Relaxed crystal structures

Hf3PtC2 (P63/mmc), relaxed in r2SCAN:
{"group": "P6_3/mmc", "cell": {"a": 3.292, "c": 18.729}, "sites": [["Hf", "2a", 0, 0, 0], ["Hf", "4f", "1/3", "2/3", 0.1397], ["Pt", "2b", 0, 0, 0.25], ["C", "4f", "1/3", "2/3", 0.5733]]}

Hf3PtC2 (P-3m1), relaxed in r2SCAN:
{"group": "P-3m1", "cell": {"a": 3.278, "c": 9.445}, "sites": [["Hf", "1a", 0, 0, 0], ["Hf", "2d", "1/3", "2/3", 0.2769], ["Pt", "1b", 0, 0, 0.5], ["C", "2d", "1/3", "2/3", 0.8539]]}

Hf3PtC2 (Cmcm), relaxed in r2SCAN:
{"group": "Cmcm", "cell": {"a": 3.249, "b": 23.094, "c": 4.65}, "sites": [["Hf", "4c", 0, 0.0695, 0.25], ["Hf", "4c", 0, 0.3513, 0.25], ["Hf", "4c", 0, 0.2132, 0.25], ["Pt", "4c", 0, 0.4686, 0.25], ["C", "4c", 0, 0.6408, 0.25], ["C", "4c", 0, 0.7861, 0.25]]}

Hf3PtC2 (P21/m), relaxed in r2SCAN:
{"group": "P2_1/m", "cell": {"a": 3.257, "b": 4.666, "c": 11.559, "beta": 95.19}, "sites": [["Hf", "2e", 0.1035, 0.25, 0.1392], ["Hf", "2e", 0.3158, 0.25, 0.7034], ["Hf", "2e", 0.2254, 0.25, 0.4267], ["Pt", "2e", 0.5558, 0.25, 0.9349], ["C", "2e", 0.6728, 0.25, 0.2813], ["C", "2e", 0.7708, 0.25, 0.5727]]}

Hf3IrC2 (P63/mmc), relaxed in r2SCAN:
{"group": "P6_3/mmc", "cell": {"a": 3.247, "c": 18.868}, "sites": [["Hf", "2a", 0, 0, 0], ["Hf", "4f", "1/3", "2/3", 0.1397], ["Ir", "2b", 0, 0, 0.25], ["C", "4f", "1/3", "2/3", 0.5731]]}

Hf3IrC2 (Cmcm), relaxed in r2SCAN:
{"group": "Cmcm", "cell": {"a": 3.215, "b": 23.024, "c": 4.652}, "sites": [["Hf", "4c", 0, 0.0677, 0.25], ["Hf", "4c", 0, 0.3526, 0.25], ["Hf", "4c", 0, 0.2129, 0.25], ["Ir", "4c", 0, 0.4666, 0.25], ["C", "4c", 0, 0.6421, 0.25], ["C", "4c", 0, 0.7867, 0.25]]}

Hf3PtC2 (C2/m), relaxed in r2SCAN:
{"group": "C2/m", "cell": {"a": 34.771, "b": 4.624, "c": 3.291, "beta": 92.29}, "sites": [["Hf", "2a", 0, 0, 0], ["Hf", "4i", 0.136, 0, 0.6988], ["Hf", "4i", 0.2275, 0, 0.7411], ["Hf", "4i", 0.3204, 0, 0.7805], ["Hf", "4i", 0.4161, 0, 0.8443], ["Pt", "2d", 0, 0.5, 0.5], ["Pt", "4i", 0.0594, 0, 0.5028], ["C", "4i", 0.1784, 0, 0.2217], ["C", "4i", 0.2738, 0, 0.2606], ["C", "4i", 0.3702, 0, 0.3083]]}

Hf3BC2 (R-3m), relaxed in r2SCAN:
{"group": "R-3m", "cell": {"a": 3.257, "c": 50.211}, "sites": [["Hf", "6c", 0, 0, 0.0352], ["Hf", "6c", 0, 0, 0.4201], ["Hf", "6c", 0, 0, 0.1945], ["B", "6c", 0, 0, 0.3344], ["C", "6c", 0, 0, 0.2723], ["C", "6c", 0, 0, 0.1153]]}

Hf3BC2 (Cmcm), relaxed in r2SCAN:
{"group": "Cmcm", "cell": {"a": 3.337, "b": 28.292, "c": 3.244}, "sites": [["Hf", "4c", 0, 0.0468, 0.25], ["Hf", "4c", 0, 0.3697, 0.25], ["Hf", "4c", 0, 0.21, 0.25], ["B", "4c", 0, 0.4828, 0.25], ["C", "4c", 0, 0.126, 0.25], ["C", "4c", 0, 0.2916, 0.25]]}

Hf3GeC2 (P63/mmc), relaxed in revTPSS:
{"group": "P6_3/mmc", "cell": {"a": 3.289, "c": 18.658}, "sites": [["Hf", "2a", 0, 0, 0], ["Hf", "4f", "1/3", "2/3", 0.1367], ["Ge", "2b", 0, 0, 0.25], ["C", "4f", "1/3", "2/3", 0.5733]]}

Hf3BC2 (Cmcm), relaxed in revTPSS:
{"group": "Cmcm", "cell": {"a": 3.326, "b": 28.218, "c": 3.23}, "sites": [["Hf", "4c", 0, 0.0468, 0.25], ["Hf", "4c", 0, 0.3701, 0.25], ["Hf", "4c", 0, 0.2099, 0.25], ["B", "4c", 0, 0.4829, 0.25], ["C", "4c", 0, 0.1262, 0.25], ["C", "4c", 0, 0.2915, 0.25]]}

Hf3GeC2 (Cmcm), relaxed in r2SCAN:
{"group": "Cmcm", "cell": {"a": 3.274, "b": 23.302, "c": 4.614}, "sites": [["Hf", "4c", 0, 0.0747, 0.25], ["Hf", "4c", 0, 0.3505, 0.25], ["Hf", "4c", 0, 0.214, 0.25], ["Ge", "4c", 0, 0.4709, 0.25], ["C", "4c", 0, 0.6418, 0.25], ["C", "4c", 0, 0.7858, 0.25]]}

Hf3GeC2 (R-3m), relaxed in r2SCAN:
{"group": "R-3m", "cell": {"a": 3.301, "c": 56.217}, "sites": [["Hf", "6c", 0, 0, 0.3554], ["Hf", "6c", 0, 0, 0.4308], ["Hf", "6c", 0, 0, 0.1897], ["Ge", "6c", 0, 0, 0.2735], ["C", "3a", 0, 0, 0], ["C", "3b", 0, 0, 0.5], ["C", "6c", 0, 0, 0.1183]]}
